Relaxed structures from a DFT study of aniline adsorbed on bare Cu2O(111)

They can include metastable forms and reference structures, such as a clean host or a free molecule. Learned potentials proposed many of the starting structures, and made any amorphous part.

A slab (C6Cu64H7NO32), relaxed in r2SCAN+rVV10 with the first 48 atoms held:
110
Lattice="11.9648 0 0 -5.9824 10.3618 0 0 0 30" pbc="T T F"
O 3.5 1.739 5
O 9.482 1.739 5
O 0.509 6.92 5
O 6.491 6.92 5
Cu -1.04 2.603 5.627
Cu 4.942 2.603 5.627
Cu -4.031 7.784 5.627
Cu 1.951 7.784 5.627
Cu 3.378 0.077 5.687
Cu 9.361 0.077 5.687
Cu 2.124 2.662 5.716
Cu 8.107 2.662 5.716
Cu 0.387 5.258 5.687
Cu 6.369 5.258 5.687
Cu -0.867 7.843 5.716
Cu 5.116 7.843 5.716
O 0.505 3.472 6.111
O 6.487 3.472 6.111
O -2.486 8.653 6.111
O 3.496 8.653 6.111
Cu -2.011 4.684 6.224
Cu 3.971 4.684 6.224
Cu -5.002 9.865 6.224
Cu 0.98 9.865 6.224
O -0.15 0.395 7.472
O 5.833 0.395 7.472
O -3.141 5.576 7.472
O 2.841 5.576 7.472
Cu 0.05 3.676 7.914
Cu 6.032 3.676 7.914
Cu -2.941 8.857 7.914
Cu 3.041 8.857 7.914
Cu 1.334 1.229 8.211
Cu 4.325 1.218 8.158
Cu 7.316 1.229 8.211
Cu 10.307 1.218 8.158
Cu -1.658 6.41 8.211
Cu 1.334 6.399 8.158
Cu 4.325 6.41 8.211
Cu 7.316 6.399 8.158
Cu 2.772 3.872 8.253
Cu 8.754 3.872 8.253
Cu -0.219 9.053 8.253
Cu 5.763 9.053 8.253
O 2.842 2.11 8.836
O 8.824 2.11 8.836
O -0.149 7.291 8.836
O 5.833 7.291 8.836
O -0.221 3.737 9.75
O 5.802 3.916 9.739
O 2.676 8.854 9.735
O -3.214 9.1 9.739
Cu -1.683 4.745 10.283
Cu -4.801 9.867 10.322
Cu 1.252 9.893 10.308
Cu -0.29 1.999 10.397
Cu 5.817 2.196 10.434
Cu 7.297 4.821 10.366
Cu -3.155 7.391 10.443
Cu 4.168 9.691 10.441
Cu -1.706 9.97 10.377
Cu 1.275 4.554 10.485
Cu 4.282 4.686 10.47
Cu 2.726 7.15 10.467
Cu 8.753 1.806 10.656
Cu 2.938 2.103 10.669
Cu -0.225 7.035 10.661
Cu 5.889 7.344 10.668
O 5.784 0.456 11.04
O -3.145 5.651 11.03
O 11.6 0.272 11.065
O 2.744 5.44 11.192
Cu 9.074 4.393 12.421
O 8.672 1.434 12.484
O 3.074 2.106 12.511
O -0.358 6.677 12.484
O 5.986 7.425 12.508
Cu 0.029 9.621 12.485
Cu 0.701 0.301 12.629
Cu 4.639 3.077 12.724
Cu 6.077 5.591 12.736
Cu 7.393 2.716 12.826
Cu -0.404 4.864 12.833
Cu 4.239 7.922 12.843
Cu 10.218 2.346 12.92
Cu 1.346 2.667 12.864
Cu -1.655 7.917 12.911
Cu -4.426 8.338 12.916
Cu 2.529 10.012 12.934
Cu 3.08 0.323 12.992
Cu 3.135 5.358 12.998
Cu 1.177 7.565 12.989
O 6.145 3.894 13.353
O -0.27 3.188 13.501
O 2.66 8.347 13.639
O -2.901 8.999 13.632
N 3.378 5.268 14.922
H 4.343 5.542 15.096
H 2.779 5.98 15.335
H 5.193 3.391 15.445
C 3.12 3.954 15.468
C 4.177 3.066 15.641
H 0.989 4.244 15.551
C 1.812 3.556 15.709
C 3.911 1.758 16.029
H 4.732 1.061 16.145
C 1.558 2.247 16.105
C 2.603 1.341 16.251
H 0.533 1.937 16.268
H 2.4 0.313 16.527

A slab (C6Cu64H7NO32), relaxed in r2SCAN+rVV10 with the first 48 atoms held:
110
Lattice="11.9648 0 0 -5.9824 10.3618 0 0 0 30" pbc="T T F"
O 3.5 1.739 5
O 9.482 1.739 5
O 0.509 6.92 5
O 6.491 6.92 5
Cu -1.04 2.603 5.627
Cu 4.942 2.603 5.627
Cu -4.031 7.784 5.627
Cu 1.951 7.784 5.627
Cu 3.378 0.077 5.687
Cu 9.361 0.077 5.687
Cu 2.124 2.662 5.716
Cu 8.107 2.662 5.716
Cu 0.387 5.258 5.687
Cu 6.369 5.258 5.687
Cu -0.867 7.843 5.716
Cu 5.116 7.843 5.716
O 0.505 3.472 6.111
O 6.487 3.472 6.111
O -2.486 8.653 6.111
O 3.496 8.653 6.111
Cu -2.011 4.684 6.224
Cu 3.971 4.684 6.224
Cu -5.002 9.865 6.224
Cu 0.98 9.865 6.224
O -0.15 0.395 7.472
O 5.833 0.395 7.472
O -3.141 5.576 7.472
O 2.841 5.576 7.472
Cu 0.05 3.676 7.914
Cu 6.032 3.676 7.914
Cu -2.941 8.857 7.914
Cu 3.041 8.857 7.914
Cu 1.334 1.229 8.211
Cu 4.325 1.218 8.158
Cu 7.316 1.229 8.211
Cu 10.307 1.218 8.158
Cu -1.658 6.41 8.211
Cu 1.334 6.399 8.158
Cu 4.325 6.41 8.211
Cu 7.316 6.399 8.158
Cu 2.772 3.872 8.253
Cu 8.754 3.872 8.253
Cu -0.219 9.053 8.253
Cu 5.763 9.053 8.253
O 2.842 2.11 8.836
O 8.824 2.11 8.836
O -0.149 7.291 8.836
O 5.833 7.291 8.836
O 5.711 3.92 9.731
O -3.244 8.92 9.745
O 2.66 9.09 9.72
O -0.177 3.697 9.755
Cu 1.275 4.716 10.306
Cu 7.308 4.687 10.303
Cu -1.768 9.915 10.284
Cu -0.196 1.978 10.446
Cu 5.68 2.215 10.441
Cu 4.223 4.803 10.383
Cu -3.156 7.186 10.394
Cu 2.692 7.383 10.44
Cu 4.198 9.847 10.426
Cu 1.194 10.008 10.389
Cu -1.657 4.539 10.463
Cu -4.731 9.746 10.467
Cu 2.779 1.846 10.664
Cu 8.634 2.158 10.657
Cu -0.166 7.03 10.666
Cu 5.625 7.27 10.662
O 5.657 0.482 11.044
O 11.721 0.252 11.127
O -3.122 5.463 11.065
O 2.72 5.647 11.051
O 2.809 1.487 12.493
O 8.447 2.249 12.489
Cu 2.472 4.459 12.499
O -0.124 6.694 12.5
O 5.411 7.274 12.499
Cu -0.577 9.619 12.462
Cu 7.77 5.467 12.625
Cu 3.875 8.271 12.745
Cu 8.39 0.416 12.765
Cu 10.19 2.801 12.79
Cu -3.094 10.034 12.848
Cu 11.279 0.263 12.917
Cu 4.115 2.72 12.918
Cu 6.892 3.151 12.896
Cu -0.025 4.899 12.925
Cu -1.702 7.555 12.919
Cu 7.137 7.83 12.873
Cu 1.15 7.968 12.903
Cu 1.283 2.414 12.962
Cu 5.384 5.488 12.965
O -3.211 8.345 13.484
O 2.429 9.107 13.467
O -0.197 3.225 13.596
O 5.367 3.808 13.618
N 11 0.278 14.828
H 4.06 10.329 14.987
H 11.087 1.251 15.119
H 4.688 8.067 15.41
C 5.965 9.792 15.506
H 1.448 0.989 15.706
C 5.659 8.451 15.711
C -4.762 10.303 15.88
C 6.606 7.615 16.29
H 6.37 6.569 16.439
C -3.825 9.459 16.461
C -4.117 8.116 16.663
H -2.857 9.854 16.742
H -3.375 7.461 17.101

A slab (C6Cu64H7NO32), relaxed in r2SCAN+rVV10 with the first 48 atoms held:
110
Lattice="11.9648 0 0 -5.9824 10.3618 0 0 0 30" pbc="T T F"
O 3.5 1.739 5
O 9.482 1.739 5
O 0.509 6.92 5
O 6.491 6.92 5
Cu -1.04 2.603 5.627
Cu 4.942 2.603 5.627
Cu -4.031 7.784 5.627
Cu 1.951 7.784 5.627
Cu 3.378 0.077 5.687
Cu 9.361 0.077 5.687
Cu 2.124 2.662 5.716
Cu 8.107 2.662 5.716
Cu 0.387 5.258 5.687
Cu 6.369 5.258 5.687
Cu -0.867 7.843 5.716
Cu 5.116 7.843 5.716
O 0.505 3.472 6.111
O 6.487 3.472 6.111
O -2.486 8.653 6.111
O 3.496 8.653 6.111
Cu -2.011 4.684 6.224
Cu 3.971 4.684 6.224
Cu -5.002 9.865 6.224
Cu 0.98 9.865 6.224
O -0.15 0.395 7.472
O 5.833 0.395 7.472
O -3.141 5.576 7.472
O 2.841 5.576 7.472
Cu 0.05 3.676 7.914
Cu 6.032 3.676 7.914
Cu -2.941 8.857 7.914
Cu 3.041 8.857 7.914
Cu 1.334 1.229 8.211
Cu 4.325 1.218 8.158
Cu 7.316 1.229 8.211
Cu 10.307 1.218 8.158
Cu -1.658 6.41 8.211
Cu 1.334 6.399 8.158
Cu 4.325 6.41 8.211
Cu 7.316 6.399 8.158
Cu 2.772 3.872 8.253
Cu 8.754 3.872 8.253
Cu -0.219 9.053 8.253
Cu 5.763 9.053 8.253
O 2.842 2.11 8.836
O 8.824 2.11 8.836
O -0.149 7.291 8.836
O 5.833 7.291 8.836
O -0.305 3.689 9.732
O 5.79 3.932 9.745
O -3.305 8.826 9.754
O 2.812 9.112 9.75
Cu 1.196 4.688 10.233
Cu 4.273 4.821 10.332
Cu -1.804 9.796 10.272
Cu 1.26 9.948 10.338
Cu -0.213 1.942 10.435
Cu 5.72 2.181 10.374
Cu 2.775 7.383 10.407
Cu -1.751 4.594 10.507
Cu 4.325 9.865 10.542
Cu 2.879 1.768 10.644
Cu 8.549 2.034 10.613
Cu 7.287 4.716 10.554
Cu -3.236 7.139 10.567
Cu -4.739 9.704 10.577
Cu -0.106 7.086 10.669
Cu 5.752 7.29 10.67
O 5.657 0.402 10.885
O 2.692 5.617 10.904
O 11.795 0.289 11.354
O 8.8 5.452 11.386
Cu 2.629 4.39 12.336
O 8.402 2.045 12.42
Cu 10.152 2.77 12.433
Cu -0.338 9.652 12.417
O 2.964 1.37 12.467
O 0.039 6.769 12.497
O 5.626 7.302 12.51
Cu 0.072 4.935 12.649
Cu 8.384 0.213 12.736
Cu 1.417 2.332 12.724
Cu 6.847 3.021 12.666
Cu 5.477 5.489 12.81
Cu 4.193 2.66 12.896
Cu 7.348 7.845 12.882
Cu 4.107 8.273 12.891
Cu -2.896 9.952 12.933
O -0.127 3.185 13.037
Cu -1.521 7.605 12.993
Cu 1.342 7.969 12.983
Cu 11.102 0.484 13.11
Cu 8.751 4.879 13.208
O 5.425 3.816 13.484
O -3.041 8.297 13.652
O 2.638 9.022 13.658
N 10.514 0.886 15.013
H 7.964 1.723 15.031
H 9.777 0.191 15.145
C 8.686 2.521 15.167
C 8.25 3.861 15.153
H 7.185 4.068 15.151
C 10.035 2.226 15.266
C -2.777 4.906 15.299
H -3.111 5.933 15.427
C -1.011 3.255 15.528
C -1.427 4.571 15.54
H 11.29 0.655 15.629
H 0.039 3.019 15.65
H -0.706 5.36 15.718

A slab (C6Cu64H7NO32), relaxed in r2SCAN+rVV10 with the first 48 atoms held:
110
Lattice="11.9648 0 0 -5.9824 10.3618 0 0 0 30" pbc="T T F"
O 3.5 1.739 5
O 9.482 1.739 5
O 0.509 6.92 5
O 6.491 6.92 5
Cu -1.04 2.603 5.627
Cu 4.942 2.603 5.627
Cu -4.031 7.784 5.627
Cu 1.951 7.784 5.627
Cu 3.378 0.077 5.687
Cu 9.361 0.077 5.687
Cu 2.124 2.662 5.716
Cu 8.107 2.662 5.716
Cu 0.387 5.258 5.687
Cu 6.369 5.258 5.687
Cu -0.867 7.843 5.716
Cu 5.116 7.843 5.716
O 0.505 3.472 6.111
O 6.487 3.472 6.111
O -2.486 8.653 6.111
O 3.496 8.653 6.111
Cu -2.011 4.684 6.224
Cu 3.971 4.684 6.224
Cu -5.002 9.865 6.224
Cu 0.98 9.865 6.224
O -0.15 0.395 7.472
O 5.833 0.395 7.472
O -3.141 5.576 7.472
O 2.841 5.576 7.472
Cu 0.05 3.676 7.914
Cu 6.032 3.676 7.914
Cu -2.941 8.857 7.914
Cu 3.041 8.857 7.914
Cu 1.334 1.229 8.211
Cu 4.325 1.218 8.158
Cu 7.316 1.229 8.211
Cu 10.307 1.218 8.158
Cu -1.658 6.41 8.211
Cu 1.334 6.399 8.158
Cu 4.325 6.41 8.211
Cu 7.316 6.399 8.158
Cu 2.772 3.872 8.253
Cu 8.754 3.872 8.253
Cu -0.219 9.053 8.253
Cu 5.763 9.053 8.253
O 2.842 2.11 8.836
O 8.824 2.11 8.836
O -0.149 7.291 8.836
O 5.833 7.291 8.836
O -0.314 3.67 9.736
O 5.76 3.918 9.74
O -3.171 9.096 9.739
O 2.775 8.919 9.751
Cu -1.738 4.709 10.308
Cu 4.173 4.684 10.323
Cu 1.311 9.926 10.283
Cu 5.82 2.209 10.444
Cu 1.177 4.508 10.44
Cu 7.268 4.788 10.377
Cu 2.702 7.18 10.396
Cu -3.155 7.375 10.434
Cu -1.676 10.001 10.365
Cu -0.263 1.967 10.471
Cu 4.27 9.735 10.489
Cu -4.691 9.866 10.472
Cu 8.75 1.853 10.661
Cu 2.897 2.161 10.668
Cu -0.218 6.985 10.656
Cu 5.931 7.284 10.669
O 5.83 0.468 11.029
O -3.188 5.635 11.04
O 2.627 5.452 11.063
O 11.72 0.258 11.2
Cu 0.104 9.571 12.42
O 8.618 1.496 12.484
O 2.994 2.239 12.508
Cu 9.008 4.441 12.486
O -0.295 6.611 12.484
O 6.07 7.286 12.51
Cu 3.693 5.486 12.628
Cu 3.091 0.405 12.736
Cu -4.326 8.251 12.724
Cu 1.248 2.735 12.846
Cu -1.574 7.892 12.829
Cu 2.59 10.045 12.833
Cu 7.32 2.737 12.909
Cu 4.546 3.156 12.912
Cu -0.458 4.828 12.936
Cu 1.25 7.525 12.921
Cu 4.341 7.848 12.864
Cu 0.165 0.166 13.002
Cu 10.151 2.383 12.993
Cu 6.073 5.503 12.989
O -2.823 9.07 13.356
O 2.726 8.37 13.501
O -0.33 3.164 13.643
O 6.071 3.817 13.628
N 0.432 0.056 14.924
H 1.405 0.309 15.087
H -0.148 0.777 15.348
H -3.764 8.508 15.448
C 6.137 9.107 15.468
H 4.012 9.432 15.548
C 7.179 8.201 15.643
C 4.822 8.73 15.707
C 6.89 6.899 16.033
C 4.546 7.426 16.105
H 7.699 6.187 16.151
C 5.574 6.503 16.254
H 3.515 7.134 16.265
H 5.354 5.48 16.531

A slab (C6Cu64H7NO32), relaxed in r2SCAN+rVV10 with the first 48 atoms held:
110
Lattice="11.9648 0 0 -5.9824 10.3618 0 0 0 30" pbc="T T F"
O 3.5 1.739 5
O 9.482 1.739 5
O 0.509 6.92 5
O 6.491 6.92 5
Cu -1.04 2.603 5.627
Cu 4.942 2.603 5.627
Cu -4.031 7.784 5.627
Cu 1.951 7.784 5.627
Cu 3.378 0.077 5.687
Cu 9.361 0.077 5.687
Cu 2.124 2.662 5.716
Cu 8.107 2.662 5.716
Cu 0.387 5.258 5.687
Cu 6.369 5.258 5.687
Cu -0.867 7.843 5.716
Cu 5.116 7.843 5.716
O 0.505 3.472 6.111
O 6.487 3.472 6.111
O -2.486 8.653 6.111
O 3.496 8.653 6.111
Cu -2.011 4.684 6.224
Cu 3.971 4.684 6.224
Cu -5.002 9.865 6.224
Cu 0.98 9.865 6.224
O -0.15 0.395 7.472
O 5.833 0.395 7.472
O -3.141 5.576 7.472
O 2.841 5.576 7.472
Cu 0.05 3.676 7.914
Cu 6.032 3.676 7.914
Cu -2.941 8.857 7.914
Cu 3.041 8.857 7.914
Cu 1.334 1.229 8.211
Cu 4.325 1.218 8.158
Cu 7.316 1.229 8.211
Cu 10.307 1.218 8.158
Cu -1.658 6.41 8.211
Cu 1.334 6.399 8.158
Cu 4.325 6.41 8.211
Cu 7.316 6.399 8.158
Cu 2.772 3.872 8.253
Cu 8.754 3.872 8.253
Cu -0.219 9.053 8.253
Cu 5.763 9.053 8.253
O 2.842 2.11 8.836
O 8.824 2.11 8.836
O -0.149 7.291 8.836
O 5.833 7.291 8.836
O -0.315 3.693 9.735
O 5.762 3.927 9.737
O 2.749 8.911 9.746
O -3.149 9.098 9.743
Cu -1.741 4.726 10.313
Cu 4.176 4.693 10.325
Cu 1.3 9.925 10.299
Cu -0.267 1.979 10.443
Cu 5.826 2.22 10.444
Cu 7.269 4.796 10.374
Cu 2.69 7.176 10.401
Cu -3.148 7.385 10.449
Cu -4.681 9.86 10.447
Cu -1.661 10.004 10.385
Cu 1.177 4.52 10.45
Cu 4.25 9.73 10.463
Cu 8.771 1.84 10.663
Cu 2.925 2.16 10.664
Cu -0.249 7.024 10.662
Cu 5.935 7.283 10.668
O 5.836 0.487 11.047
O -3.194 5.645 11.05
O 11.716 0.254 11.131
O 2.632 5.454 11.076
O 8.675 1.485 12.49
O 3.037 2.244 12.501
Cu 9.016 4.455 12.496
O -0.353 6.687 12.494
O 6.066 7.28 12.511
Cu 0.093 9.616 12.463
Cu 3.699 5.466 12.643
Cu 3.097 0.41 12.768
Cu 1.293 2.799 12.784
Cu -4.359 8.272 12.755
Cu 2.611 10.033 12.85
Cu 0.201 0.268 12.92
Cu 7.37 2.72 12.908
Cu 4.592 3.151 12.9
Cu -0.454 4.893 12.924
Cu 1.221 7.551 12.925
Cu 4.339 7.829 12.877
Cu -1.628 7.959 12.896
Cu 10.201 2.41 12.965
Cu 6.092 5.491 12.966
O 2.726 8.345 13.494
O -2.902 9.099 13.465
O -0.283 3.22 13.599
O 6.121 3.809 13.612
N 0.477 0.301 14.831
H 1.443 0.024 14.998
H 0.357 1.274 15.114
H 6.872 8.108 15.43
C 5.538 9.789 15.512
H 10.004 0.939 15.699
C 5.888 8.461 15.725
C 4.283 10.262 15.879
C 4.964 7.596 16.301
H 5.233 6.558 16.456
C 3.371 9.39 16.458
C 3.705 8.057 16.666
H 2.388 9.753 16.732
H 2.982 7.38 17.102

A slab (C6Cu64H7NO32), relaxed in r2SCAN+rVV10 with the first 48 atoms held:
110
Lattice="11.9648 0 0 -5.9824 10.3618 0 0 0 30" pbc="T T F"
O 3.5 1.739 5
O 9.482 1.739 5
O 0.509 6.92 5
O 6.491 6.92 5
Cu -1.04 2.603 5.627
Cu 4.942 2.603 5.627
Cu -4.031 7.784 5.627
Cu 1.951 7.784 5.627
Cu 3.378 0.077 5.687
Cu 9.361 0.077 5.687
Cu 2.124 2.662 5.716
Cu 8.107 2.662 5.716
Cu 0.387 5.258 5.687
Cu 6.369 5.258 5.687
Cu -0.867 7.843 5.716
Cu 5.116 7.843 5.716
O 0.505 3.472 6.111
O 6.487 3.472 6.111
O -2.486 8.653 6.111
O 3.496 8.653 6.111
Cu -2.011 4.684 6.224
Cu 3.971 4.684 6.224
Cu -5.002 9.865 6.224
Cu 0.98 9.865 6.224
O -0.15 0.395 7.472
O 5.833 0.395 7.472
O -3.141 5.576 7.472
O 2.841 5.576 7.472
Cu 0.05 3.676 7.914
Cu 6.032 3.676 7.914
Cu -2.941 8.857 7.914
Cu 3.041 8.857 7.914
Cu 1.334 1.229 8.211
Cu 4.325 1.218 8.158
Cu 7.316 1.229 8.211
Cu 10.307 1.218 8.158
Cu -1.658 6.41 8.211
Cu 1.334 6.399 8.158
Cu 4.325 6.41 8.211
Cu 7.316 6.399 8.158
Cu 2.772 3.872 8.253
Cu 8.754 3.872 8.253
Cu -0.219 9.053 8.253
Cu 5.763 9.053 8.253
O 2.842 2.11 8.836
O 8.824 2.11 8.836
O -0.149 7.291 8.836
O 5.833 7.291 8.836
O -0.316 3.694 9.735
O 5.761 3.926 9.737
O 2.747 8.911 9.746
O -3.147 9.096 9.744
Cu -1.742 4.726 10.313
Cu 4.175 4.693 10.323
Cu 1.297 9.925 10.3
Cu -0.268 1.979 10.441
Cu 5.825 2.219 10.444
Cu 1.177 4.52 10.45
Cu 7.268 4.795 10.374
Cu 2.689 7.176 10.4
Cu -3.148 7.383 10.45
Cu -4.68 9.858 10.445
Cu -1.661 10.003 10.387
Cu 4.249 9.729 10.46
Cu 8.77 1.838 10.662
Cu 2.923 2.159 10.664
Cu -0.252 7.024 10.663
Cu 5.937 7.281 10.669
O 11.716 0.253 11.125
O 5.835 0.487 11.051
O 2.632 5.454 11.075
O -3.196 5.644 11.05
O 8.675 1.478 12.489
O 3.033 2.242 12.501
Cu 9.012 4.449 12.493
O -0.357 6.688 12.495
O 6.068 7.272 12.513
Cu 0.095 9.614 12.464
Cu 3.699 5.46 12.642
Cu 3.09 0.41 12.773
Cu 1.29 2.798 12.782
Cu -4.36 8.268 12.761
Cu 0.195 0.261 12.915
Cu 7.37 2.711 12.909
Cu 4.59 3.146 12.901
Cu -0.457 4.893 12.923
Cu 1.219 7.548 12.925
Cu 4.341 7.823 12.876
Cu -1.63 7.96 12.897
Cu 2.611 10.026 12.854
Cu 10.2 2.407 12.962
Cu 6.093 5.483 12.966
O 2.727 8.337 13.492
O -2.905 9.099 13.469
O -0.286 3.22 13.598
O 6.121 3.801 13.611
N 0.459 0.295 14.827
H -4.584 10.305 15.008
H 0.415 1.278 15.095
H 6.611 8.074 15.44
C 5.442 9.875 15.509
H 10.056 1.161 15.683
C 5.665 8.521 15.733
C 10.218 0.103 15.87
C 4.668 7.753 16.322
H 4.84 6.697 16.488
C 3.248 9.688 16.459
C 3.458 8.333 16.684
H 2.304 10.145 16.733
H 2.677 7.729 17.128

A slab (C6Cu64H7NO32), relaxed in r2SCAN+rVV10 with the first 48 atoms held:
110
Lattice="11.9648 0 0 -5.9824 10.3618 0 0 0 30" pbc="T T F"
O 3.5 1.739 5
O 9.482 1.739 5
O 0.509 6.92 5
O 6.491 6.92 5
Cu -1.04 2.603 5.627
Cu 4.942 2.603 5.627
Cu -4.031 7.784 5.627
Cu 1.951 7.784 5.627
Cu 3.378 0.077 5.687
Cu 9.361 0.077 5.687
Cu 2.124 2.662 5.716
Cu 8.107 2.662 5.716
Cu 0.387 5.258 5.687
Cu 6.369 5.258 5.687
Cu -0.867 7.843 5.716
Cu 5.116 7.843 5.716
O 0.505 3.472 6.111
O 6.487 3.472 6.111
O -2.486 8.653 6.111
O 3.496 8.653 6.111
Cu -2.011 4.684 6.224
Cu 3.971 4.684 6.224
Cu -5.002 9.865 6.224
Cu 0.98 9.865 6.224
O -0.15 0.395 7.472
O 5.833 0.395 7.472
O -3.141 5.576 7.472
O 2.841 5.576 7.472
Cu 0.05 3.676 7.914
Cu 6.032 3.676 7.914
Cu -2.941 8.857 7.914
Cu 3.041 8.857 7.914
Cu 1.334 1.229 8.211
Cu 4.325 1.218 8.158
Cu 7.316 1.229 8.211
Cu 10.307 1.218 8.158
Cu -1.658 6.41 8.211
Cu 1.334 6.399 8.158
Cu 4.325 6.41 8.211
Cu 7.316 6.399 8.158
Cu 2.772 3.872 8.253
Cu 8.754 3.872 8.253
Cu -0.219 9.053 8.253
Cu 5.763 9.053 8.253
O 2.842 2.11 8.836
O 8.824 2.11 8.836
O -0.149 7.291 8.836
O 5.833 7.291 8.836
O 5.745 3.951 9.732
O 2.686 8.786 9.739
O -3.203 9.084 9.746
O -0.166 3.751 9.759
Cu -1.663 4.725 10.27
Cu -4.794 9.852 10.317
Cu 1.285 9.869 10.295
Cu -0.27 2.004 10.383
Cu 5.804 2.222 10.404
Cu 7.268 4.811 10.36
Cu -3.155 7.365 10.435
Cu 4.167 9.663 10.431
Cu -1.692 9.975 10.353
Cu 4.249 4.708 10.545
Cu 2.728 7.097 10.537
Cu 8.772 1.825 10.649
Cu 1.312 4.553 10.56
Cu 2.953 2.094 10.665
Cu -0.24 7.011 10.656
Cu 5.876 7.319 10.669
O 11.6 0.268 11.032
O 5.815 0.472 10.981
O -3.15 5.613 10.996
O 2.739 5.425 11.376
Cu 9.117 4.409 12.425
Cu -0.036 9.631 12.434
O 8.703 1.485 12.47
O 3.123 2.074 12.503
O -0.393 6.64 12.477
O 5.968 7.393 12.51
Cu 0.695 0.313 12.606
Cu 4.67 3.078 12.697
Cu 7.417 2.738 12.833
Cu 6.063 5.565 12.768
Cu 4.225 7.931 12.782
Cu 2.518 10.06 12.847
Cu 3.098 0.286 12.949
Cu 10.266 2.353 12.915
Cu 1.408 2.645 12.892
Cu -0.383 4.828 12.855
Cu 1.129 7.586 12.909
Cu -1.675 7.892 12.904
Cu -4.451 8.322 12.898
Cu 3.127 5.197 13.218
O 6.157 3.874 13.415
O -0.209 3.15 13.513
O 2.624 8.388 13.502
O -2.923 8.977 13.614
H 5.417 3.074 15.137
H 2.683 6.875 15.138
C 3.645 4.938 15.195
H 4.651 5.349 15.156
C 2.529 5.809 15.269
N 4.592 2.769 15.644
C 3.494 3.568 15.574
C 1.272 5.322 15.638
H 4.452 1.775 15.714
H 0.425 5.995 15.698
C 2.218 3.107 15.918
C 1.135 3.977 15.96
H 2.089 2.065 16.189
H 0.163 3.59 16.235
